Relaxed surfaces of Pd3Pb2Sb (P63/mmc)

Miller indices refer to the conventional cell with roughly a = 4.1 Å, c = 17.1 Å. A slab's termination, or an adsorbate's site, needn't be the most stable one. Unless it was free, the lattice is the bulk crystal's, which may come from another functional.

A (10-10) slab (12 Pb, 18 Pd and 6 Sb atoms), relaxed in PBEsol:
36
Lattice="4.1434 0 0 0 16.9179 0 0 0 23.9888" pbc="T T F"
Pb 0 1.45 7.253
Pb 0 7.009 7.253
Sb 0 12.688 7.465
Pd 2.072 0.018 8.434
Pd 2.072 8.441 8.434
Pd 2.072 2.85 8.504
Pd 2.072 5.609 8.504
Pd 2.072 11.323 8.515
Pd 2.072 14.054 8.515
Sb 0 4.229 9.534
Pb 0 9.852 9.581
Pb 0 15.525 9.581
Pb 2.072 1.404 10.812
Pb 2.072 7.054 10.812
Sb 2.072 12.688 10.822
Pd 0 0 11.994
Pd 0 2.867 11.969
Pd 0 5.592 11.969
Pd 0 8.459 11.994
Pd 0 11.326 12.02
Pd 0 14.051 12.02
Sb 2.072 4.229 13.167
Pb 2.072 9.863 13.177
Pb 2.072 15.513 13.177
Pb 0 1.393 14.408
Pb 0 7.066 14.408
Sb 0 12.688 14.455
Pd 2.072 2.864 15.474
Pd 2.072 5.595 15.474
Pd 2.072 11.309 15.485
Pd 2.072 14.068 15.485
Pd 2.072 8.477 15.555
Pd 2.072 16.9 15.555
Sb 0 4.229 16.524
Pb 0 9.909 16.736
Pb 0 15.468 16.736

A (10-13) slab (32 Pb, 48 Pd and 16 Sb atoms), relaxed in PBEsol:
96
Lattice="8.2868 0 0 2.0717 20.0524 0 0 0 26.5785" pbc="T T F"
Pb 2.09 2.581 8.295
Pb 6.197 2.625 8.334
Pb 2.153 12.093 8.256
Pb 8.508 5.763 8.491
Pb 2.109 16.436 8.486
Pb 3.826 5.728 8.562
Pd 2.039 7.775 8.622
Sb 8.145 9.337 8.558
Pd 4.164 0.769 8.703
Pd 6.046 7.697 8.681
Sb 4.093 9.502 8.67
Pd 8.274 0.847 8.809
Pb 5.59 12.315 8.895
Pb 6.304 15.573 8.865
Sb 8.513 19.056 8.931
Sb 3.949 19.09 8.968
Pd 3.619 14.229 9.214
Pd 8.893 14.295 9.167
Pd 6.194 5.154 9.709
Pd 8.109 11.71 9.668
Pd 6.236 18.359 9.881
Pd 4.079 3.304 10.081
Pd 8.351 3.349 10.074
Pd 1.973 9.876 10.373
Pd 6.167 9.868 10.499
Pd 4.154 16.698 10.508
Pd 8.351 16.73 10.542
Sb 2.04 7.335 11.226
Sb 6.213 7.377 11.294
Pd 2.065 12.569 11.258
Pb 4.141 0.868 11.427
Pb 8.295 0.94 11.51
Pd 8.265 5.64 11.64
Pd 4.132 5.669 11.636
Pd 6.224 12.45 11.741
Pd 4.087 19.095 11.739
Pb 4.174 14.29 11.843
Pb 8.262 14.278 11.776
Pd 8.362 19.1 11.762
Pb 6.202 3.739 12.048
Pb 2.062 3.817 11.961
Pb 4.035 10.754 12.001
Pb 8.324 10.619 12.237
Sb 6.248 17.101 12.242
Sb 2.103 17.204 12.177
Pd 4.105 8.14 12.877
Pd 8.316 8.008 13.005
Pd 6.162 1.333 13.296
Pd 2.125 1.383 13.283
Pd 2.043 14.759 13.573
Pd 6.253 14.628 13.702
Sb 4.111 5.666 14.336
Pb 2.035 12.148 14.342
Sb 8.256 5.564 14.402
Pb 4.157 19.029 14.531
Pb 6.323 12.014 14.578
Pb 8.296 18.95 14.618
Pb 6.185 8.478 14.736
Pd 1.996 3.668 14.816
Pd 6.271 3.672 14.84
Pb 2.096 8.49 14.802
Pd 4.134 10.317 14.837
Pd 2.094 17.127 14.938
Pd 6.227 17.099 14.942
Pb 8.279 1.776 15.068
Pb 4.145 1.847 15.152
Pd 8.293 10.198 15.321
Sb 4.145 15.391 15.284
Sb 8.319 15.433 15.353
Pd 2.007 6.038 16.037
Pd 6.205 6.069 16.071
Pd 4.192 12.9 16.079
Pd 8.385 12.892 16.205
Pd 2.007 19.419 16.504
Pd 6.28 19.464 16.497
Pd 4.123 4.408 16.698
Pd 2.249 11.058 16.911
Pd 4.164 17.613 16.869
Pd 1.465 8.473 17.412
Pd 6.739 8.539 17.365
Sb 1.846 3.712 17.647
Sb 6.41 3.677 17.611
Pb 4.054 7.194 17.713
Pb 4.768 10.452 17.683
Pd 8.3 1.869 17.77
Pd 4.123 1.947 17.875
Sb 6.266 13.266 17.909
Pd 4.312 15.071 17.898
Sb 2.213 13.43 18.02
Pd 8.319 14.993 17.956
Pb 6.532 17.04 18.017
Pb 8.249 6.331 18.092
Pb 1.851 17.005 18.088
Pb 2.09 0.09 18.245
Pb 6.197 0.134 18.284
Pb 8.206 10.675 18.322

A (20-21) slab (24 Pb, 36 Pd and 12 Sb atoms), relaxed in PBEsol with the first 29 atoms held:
72
Lattice="4.1434 0 0 2.0717 34.0255 0 0 0 26.6117" pbc="T T F"
Pd 4.143 4.806 11.22
Pb 2.072 17.612 11.375
Pd 4.143 7.655 11.522
Pb 4.143 31.724 11.669
Pd 4.143 10.504 11.824
Pb 2.072 23.186 11.966
Pd 4.143 13.218 12.112
Sb 2.072 3.323 12.265
Pd 4.143 16.067 12.414
Sb 2.072 28.811 12.562
Pd 4.143 18.916 12.716
Pb 2.072 8.948 12.862
Pd 4.143 21.629 13.004
Pb 4.143 0.41 13.159
Pd 4.143 24.478 13.306
Pb 2.072 14.522 13.453
Pd 4.143 27.328 13.608
Pb 4.143 5.984 13.75
Pd 4.143 30.041 13.896
Sb 2.072 20.146 14.049
Pd 4.143 32.89 14.198
Sb 4.143 11.609 14.347
Pd 2.072 1.714 14.5
Pb 2.072 25.771 14.646
Pd 2.072 4.427 14.788
Pb 4.143 17.233 14.943
Pd 2.072 7.277 15.09
Pb 2.072 31.345 15.237
Pd 2.072 10.126 15.392
Sb 4.143 12.425 7.419
Pb 4.143 18.038 7.84
Pd 2.072 8.152 8.214
Pd 2.072 10.969 8.308
Pb 4.143 23.542 8.424
Pd 2.072 13.65 8.636
Pd 2.072 16.493 8.861
Pd 2.072 19.291 9.232
Sb 4.143 29.16 9.23
Pb 4.143 9.395 9.297
Pd 2.072 22.017 9.513
Pb 2.072 0.809 9.662
Pd 2.072 24.833 9.757
Pb 4.143 14.97 9.865
Pb 2.072 6.255 10.09
Pd 2.072 27.689 10.13
Sb 4.143 20.543 10.424
Pd 2.072 30.408 10.41
Pd 2.072 33.275 10.674
Sb 2.072 12.007 10.782
Pd 4.143 2.087 11.023
Pb 4.143 26.111 11.046
Pd 2.072 12.844 15.589
Pb 4.143 22.846 15.567
Sb 4.143 2.998 15.821
Pd 2.072 15.684 15.936
Pd 2.072 18.548 16.204
Sb 4.143 28.406 16.187
Pb 4.143 8.635 16.478
Pd 2.072 21.267 16.482
Pb 4.143 33.979 16.749
Pb 4.143 14.131 16.949
Pd 2.072 24.12 16.856
Pd 2.072 26.934 17.102
Pb 2.072 5.652 17.366
Sb 4.143 19.802 17.383
Pd 2.072 29.659 17.374
Pd 2.072 32.452 17.757
Pd 4.143 1.29 17.933
Pd 4.143 4.01 18.227
Pb 4.143 25.409 18.191
Pb 4.143 30.905 18.77
Sb 2.072 2.538 19.122

A (11-20) slab (20 Pb, 30 Pd and 10 Sb atoms), relaxed in PBEsol:
60
Lattice="7.1766 0 0 0 16.9179 0 0 0 22.7068" pbc="T T F"
Pb 4.809 1.401 7.141
Pb 4.809 7.058 7.141
Pb 2.367 9.86 7.141
Pb 2.367 15.517 7.141
Sb 2.233 4.229 7.202
Sb 4.943 12.688 7.202
Pd 0 0 7.285
Pd 0 8.459 7.285
Pd 7.169 2.841 7.408
Pd 7.169 5.618 7.408
Pd 0.007 11.3 7.408
Pd 0.007 14.077 7.408
Pd 3.542 2.868 9.158
Pd 3.542 5.591 9.158
Pd 3.635 11.327 9.158
Pd 3.635 14.05 9.158
Pd 3.588 0 9.251
Pb 1.207 1.373 9.306
Sb 5.927 4.229 9.275
Pb 1.207 7.086 9.306
Pd 3.588 8.459 9.251
Pb 5.969 9.832 9.306
Sb 1.25 12.688 9.275
Pb 5.969 15.545 9.306
Pd 0 0 11.353
Pb 4.731 1.489 11.353
Pd 0.012 2.872 11.353
Sb 2.432 4.229 11.353
Pd 0.012 5.587 11.353
Pb 4.731 6.97 11.353
Pd 0 8.459 11.353
Pb 2.446 9.948 11.353
Pd 7.165 11.331 11.353
Sb 4.745 12.688 11.353
Pd 7.165 14.046 11.353
Pb 2.446 15.429 11.353
Pb 1.207 1.373 13.401
Sb 5.927 4.229 13.432
Pb 1.207 7.086 13.401
Pb 5.969 9.832 13.401
Sb 1.25 12.688 13.432
Pb 5.969 15.545 13.401
Pd 3.588 0 13.456
Pd 3.542 2.868 13.549
Pd 3.542 5.591 13.549
Pd 3.588 8.459 13.456
Pd 3.635 11.327 13.549
Pd 3.635 14.05 13.549
Pd 7.169 2.841 15.299
Pd 7.169 5.618 15.299
Pd 0.007 11.3 15.299
Pd 0.007 14.077 15.299
Pd 0 0 15.422
Pd 0 8.459 15.422
Sb 2.233 4.229 15.505
Sb 4.943 12.688 15.505
Pb 4.809 1.401 15.566
Pb 4.809 7.058 15.566
Pb 2.367 9.86 15.566
Pb 2.367 15.517 15.566

A (21-30) slab (32 Pb, 48 Pd and 16 Sb atoms), relaxed in PBEsol:
96
Lattice="10.9624 0 0 0 16.9179 0 0 0 24.8179" pbc="T T F"
Pb 0.903 1.476 7.304
Pb 0.903 6.983 7.304
Sb 0.929 12.688 7.366
Pd 3.148 8.462 7.806
Pd 3.148 16.915 7.806
Pd 3.231 2.843 7.927
Pd 3.231 5.616 7.927
Pd 3.092 11.292 7.904
Pd 3.092 14.085 7.904
Sb 5.481 4.229 8.088
Pb 5.482 9.888 8.072
Pb 5.482 15.489 8.072
Pb 7.842 1.523 8.45
Pb 7.842 6.936 8.45
Sb 7.952 12.688 8.611
Pd 10.186 0.055 8.999
Pd 10.186 8.404 8.999
Pd 10.272 11.329 9.011
Pd 10.272 14.047 9.011
Pd 10.229 2.865 9.063
Pd 10.229 5.594 9.063
Sb 1.574 4.229 9.44
Pb 1.534 9.806 9.539
Pb 1.534 15.571 9.539
Sb 3.977 12.688 9.944
Pb 3.959 1.329 10.026
Pb 3.959 7.13 10.026
Pd 6.364 -0.001 10.316
Pd 6.235 2.867 10.319
Pd 6.235 5.592 10.319
Pd 6.364 8.46 10.316
Pd 6.315 11.325 10.32
Pd 6.315 14.051 10.32
Sb 8.582 4.229 10.74
Pb 8.668 9.914 10.731
Pb 8.668 15.463 10.731
Pb 0.026 1.435 11.276
Pb 0.026 7.024 11.276
Sb 0.001 12.688 11.272
Pd 2.366 2.872 11.746
Pd 2.366 5.587 11.746
Pd 2.363 8.468 11.834
Pd 2.36 11.333 11.759
Pd 2.36 14.044 11.759
Pd 2.363 16.909 11.834
Sb 4.721 4.229 12.212
Pb 4.759 9.906 12.19
Pb 4.759 15.471 12.19
Pb 6.987 1.447 12.628
Pb 6.987 7.012 12.628
Sb 7.024 12.688 12.606
Pd 9.383 0.009 12.984
Pd 9.383 8.45 12.984
Pd 9.386 2.874 13.059
Pd 9.386 5.585 13.059
Pd 9.38 11.331 13.072
Pd 9.38 14.046 13.072
Sb 0.782 4.229 13.546
Pb 0.757 9.894 13.542
Pb 0.757 15.483 13.542
Pb 3.078 1.455 14.087
Pb 3.078 7.004 14.087
Sb 3.164 12.688 14.078
Pd 5.381 0.001 14.502
Pd 5.431 2.866 14.498
Pd 5.431 5.593 14.498
Pd 5.381 8.458 14.502
Pd 5.511 11.326 14.499
Pd 5.511 14.051 14.499
Pb 7.787 9.788 14.792
Pb 7.787 15.589 14.792
Sb 7.768 4.229 14.874
Pb 10.211 1.347 15.279
Pb 10.211 7.112 15.279
Sb 10.172 12.688 15.378
Pd 1.474 2.87 15.807
Pd 1.474 5.588 15.807
Pd 1.56 8.514 15.819
Pd 1.517 11.324 15.755
Pd 1.517 14.053 15.755
Pd 1.56 16.863 15.819
Sb 3.794 4.229 16.207
Pb 3.903 9.982 16.368
Pb 3.903 15.395 16.368
Pb 6.264 1.429 16.746
Pb 6.264 7.03 16.746
Sb 6.265 12.688 16.729
Pd 8.653 2.833 16.914
Pd 8.653 5.626 16.914
Pd 8.514 11.302 16.891
Pd 8.514 14.075 16.891
Pd 8.598 0.003 17.012
Pd 8.598 8.456 17.012
Sb 10.817 4.229 17.452
Pb 10.842 9.934 17.514
Pb 10.842 15.442 17.514
